Relaxed surfaces of TiMoC2 (I41/amd)

Miller indices refer to the conventional cell with roughly a = 4.3 Å, c = 8.7 Å. A slab's termination, or an adsorbate's site, needn't be the most stable one. Unless it was free, the lattice is the bulk crystal's, which may come from another functional.

A (001) slab (12 C, 6 Mo and 6 Ti atoms), relaxed in r2SCAN:
24
Lattice="4.3323 0 0 0 4.3323 0 0 0 25.5849" pbc="T T F"
C 0 2.166 7.262
C 2.166 0 7.402
Mo 0 0 7.542
Ti 2.166 2.166 7.452
C 0 0 9.544
C 2.166 2.166 9.481
Ti 2.166 0 9.568
Mo 0 2.166 9.601
Ti 0 0 11.698
C 2.166 0 11.7
C 0 2.166 11.747
Mo 2.166 2.166 11.695
C 0 0 13.838
Mo 2.166 0 13.89
Ti 0 2.166 13.887
C 2.166 2.166 13.885
Mo 0 0 15.984
C 0 2.166 16.041
Ti 2.166 2.166 16.017
C 2.166 0 16.103
Mo 0 2.166 18.043
Ti 2.166 0 18.133
C 2.166 2.166 18.183
C 0 0 18.323

A (100) slab (20 C, 10 Mo and 10 Ti atoms), relaxed in r2SCAN:
40
Lattice="4.3323 0 0 0 8.6548 0 0 0 23.3647" pbc="T T F"
C 2.166 0.018 7.283
C 0 2.145 7.283
C 2.166 4.327 7.324
C 0 6.491 7.324
Ti 2.166 2.168 7.401
Ti 0 8.651 7.401
Mo 0 4.341 7.532
Mo 2.166 6.478 7.532
Mo 2.166 0.048 9.461
Mo 0 2.116 9.461
C 2.166 2.19 9.477
C 0 4.353 9.523
C 2.166 6.465 9.523
C 0 8.629 9.477
Ti 2.166 4.287 9.565
Ti 0 6.531 9.565
Ti 0 0.04 11.682
C 2.166 0.035 11.682
C 0 2.129 11.682
Ti 2.166 2.124 11.682
Mo 0 4.225 11.682
C 2.166 4.284 11.682
C 0 6.535 11.682
Mo 2.166 6.593 11.682
Ti 2.166 4.287 13.799
C 0 4.353 13.841
Ti 0 6.531 13.799
C 2.166 6.465 13.841
Mo 2.166 0.048 13.904
Mo 0 2.116 13.904
C 2.166 2.19 13.887
C 0 8.629 13.887
Mo 0 4.341 15.833
Mo 2.166 6.478 15.833
Ti 2.166 2.168 15.964
C 2.166 4.327 16.041
C 0 6.491 16.041
Ti 0 8.651 15.964
C 2.166 0.018 16.082
C 0 2.145 16.082
